Crystal record: Co3Zn4 (R-3m)

Co3Zn4 was derived from Ir3In4 (R-3m; itself a constructed crystal) by replacing In by Zn, then replacing Ir by Co.

Method
We optimised the atoms and lattice with plane-wave r2SCAN in our DFT code, keeping the symmetry. We then ran PBEsol+SOC (VASP) on the result. For comparison we relaxed it with the hybrid HISS (our DFT code) and PBEsol (our DFT code).

Computing times, on virtual CPUs of a shared AMD EPYC server
Method | k-points | One run
r2SCAN (our DFT code) | 10×10×10 | 1.8 min on 1 CPU
PBEsol (our DFT code) | 10×10×10 | 77 s on 1 CPU
PBEsol+SOC (VASP) | 10×10×10 | not given
r2SCAN+rVV10 (our DFT code) | 10×10×10 | 75 s on 1 CPU
HISS (our DFT code) | 8×8×8 | 60 s on 12 CPUs
PBEsol+DMFT (w2dynamics) | 10×10×10 | not given
One run is the wall time to compute the 7-atom cell from scratch, at fixed geometry with those k-points, plus any analysis of its bands, orbitals and charges, which differs between methods. DMFT's k-points and times are for primitive cells, which can have fewer atoms, and one run covers its bands and all the iterations of its loop.

r2SCAN tends to overstate a metal's moments. HISS tends to make a metal's bands too wide and its moments too large, so a GGA is often nearer to measurement. HISS is a doubly range-separated hybrid on PBE, with exact exchange only at middle range. The density of states is a broadened average over interpolated bands, and can be 20% or more from the value at the Fermi level itself. Bulk Co3Zn4 was computed with parallel spins. At its relaxed geometry under PBEsol, the lower of two antiparallel starts ends within 15 meV per magnetic atom, so the true order is left open. That test may not hold for r2SCAN, which finds much larger moments.

Structure
{"space_group": "R-3m (No. 166, hexagonal axes)", "abc_angstrom": [4.101, 4.101, 17.932], "angles": [90, 90, 120], "sites": [["Zn", "6c", 0, 0, 0.1406], ["Zn", "6c", 0, 0, 0.4212], ["Co", "3a", 0, 0, 0], ["Co", "6c", 0, 0, 0.2857]]}

Stability
At 0 K, PBEsol finds no imaginary vibration at the zone centre. In r2SCAN it is unstable against its elements.

Properties
Property | r2SCAN | HISS | PBEsol | PBEsol+SOC
Formation energy (eV/atom) | 0.023 | n/a | 0.048 | n/a
Spin moment per atom (μB) | 0.73 | 0.80 | 0.48 | 0.53
Volume per atom (Å³) | 12.44 | 13.60 | 11.96 | n/a
Bulk modulus (GPa) | 127 | n/a | 147 | n/a
Density of states at E_F (states/eV per atom) | 0.55 | 0.26 | 1.00 | 1.03
Shear modulus (GPa) | 50 | n/a | 31 | n/a

It has no band gap in r2SCAN, and the states at the Fermi level are mainly Co d. It has none in HISS either. Dynamical mean-field theory (PBEsol+DMFT in w2dynamics; U = 7.3 eV and J = 0.88 eV on Co d) describes the paramagnet at 600 K. Such results depend on U and J. The paramagnet is a metal whose quasiparticles are damped, so its mass enhancement is rough. It has a mass enhancement of 4.5 and unscreened d moments of up to 1.5 μB.